Relaxed surfaces of MgScS2 (R-3m)

Miller indices refer to the conventional cell with roughly a = 3.7 Å, c = 18.0 Å. A slab's termination, or an adsorbate's site, needn't be the most stable one. Unless it was free, the lattice is the bulk crystal's, which may come from another functional.

A (10-14) slab (6 Mg, 12 S and 6 Sc atoms), relaxed in r2SCAN:
24
Lattice="3.6386 0 0 0 7.4642 0 0 0 27.9703" pbc="T T F"
S 0 3.86 7.319
S 0 0.076 7.4
Mg 1.819 5.676 7.578
Sc 1.819 2.022 7.678
Mg 0 0.001 9.998
Sc 0 3.708 9.999
S 1.819 5.635 10.069
S 1.819 1.825 10.166
Mg 1.819 1.755 12.717
S 0 3.592 12.69
Sc 1.819 5.476 12.654
S 0 7.384 12.665
S 1.819 1.729 15.28
Mg 0 3.567 15.254
S 1.819 5.401 15.306
Sc 0 7.31 15.317
S 0 3.496 17.804
S 0 7.15 17.901
Sc 1.819 1.613 17.971
Mg 1.819 5.32 17.972
Sc 0 3.299 20.292
Mg 0 7.11 20.393
S 1.819 5.245 20.57
S 1.819 1.461 20.651

A (10-17) slab (14 Mg, 28 S and 14 Sc atoms), relaxed in r2SCAN:
56
Lattice="3.6386 0 0 0 19.1962 0 0 0 29.0784" pbc="T T F"
Mg 0 19.172 7.542
S 1.819 17.287 7.901
S 0 7.548 7.957
Sc 1.819 6.008 8.575
Mg 1.819 2.249 8.652
Sc 0 15.643 8.674
S 0 4.102 8.869
S 1.819 13.748 8.938
Mg 0 12.027 9.575
S 1.819 10.288 9.902
S 0 0.6 10.028
Sc 0 8.452 10.333
Sc 1.819 18.019 10.472
S 1.819 6.585 11.025
S 0 16.2 11.11
Mg 0 4.675 11.374
Mg 1.819 14.406 11.474
S 1.819 3.021 12.028
S 0 12.671 12.002
Sc 0 1.213 12.493
Sc 1.819 10.828 12.48
S 0 8.993 12.966
S 1.819 18.59 13.091
Mg 1.819 7.217 13.503
Mg 0 16.845 13.609
S 0 5.463 13.982
S 1.819 15.071 14.022
Sc 1.819 3.65 14.539
Sc 0 13.248 14.539
S 0 1.836 15.096
S 1.819 11.425 15.056
Mg 0 9.651 15.469
Mg 1.819 0.083 15.576
S 1.819 7.906 15.987
S 0 17.502 16.112
Sc 0 6.086 16.585
Sc 1.819 15.668 16.598
S 1.819 4.279 17.05
S 0 13.825 17.077
Mg 1.819 12.09 17.604
Mg 0 2.625 17.705
S 0 10.296 17.968
S 1.819 0.714 18.053
Sc 1.819 8.476 18.606
Sc 0 18.044 18.745
S 0 6.699 19.05
S 1.819 16.207 19.176
Mg 0 14.469 19.503
S 1.819 12.747 20.14
S 0 3.197 20.209
Mg 1.819 5.051 20.426
Sc 0 10.853 20.405
Sc 1.819 1.292 20.503
S 0 18.947 21.121
S 1.819 9.209 21.178
Mg 0 7.323 21.536

A (1 0 -1 10) slab (7 Mg, 14 S and 7 Sc atoms), relaxed in r2SCAN:
28
Lattice="3.6386 0 0 0 12.1816 0 0 0 26.1444" pbc="T T F"
S 0 2.098 7.563
Mg 0 6.788 8.324
Sc 1.819 0.677 8.411
S 0 11.045 9.017
S 1.819 5.068 9.051
Mg 1.819 9.193 9.13
Sc 0 3.372 9.763
S 1.819 1.647 10.742
S 0 7.772 10.726
Sc 1.819 6.082 11.449
Mg 0 12.025 11.402
S 0 4.362 12.275
S 1.819 10.51 12.283
Mg 1.819 2.717 13.072
Sc 0 8.808 13.072
S 0 1.072 13.87
S 1.819 7.106 13.861
Mg 0 5.59 14.742
Sc 1.819 11.534 14.696
S 1.819 3.787 15.403
S 0 9.844 15.418
Sc 0 2.063 16.382
Mg 1.819 8.423 17.015
S 1.819 0.366 17.093
S 0 6.571 17.127
Sc 1.819 4.757 17.733
Mg 0 10.828 17.821
S 0 3.337 18.581
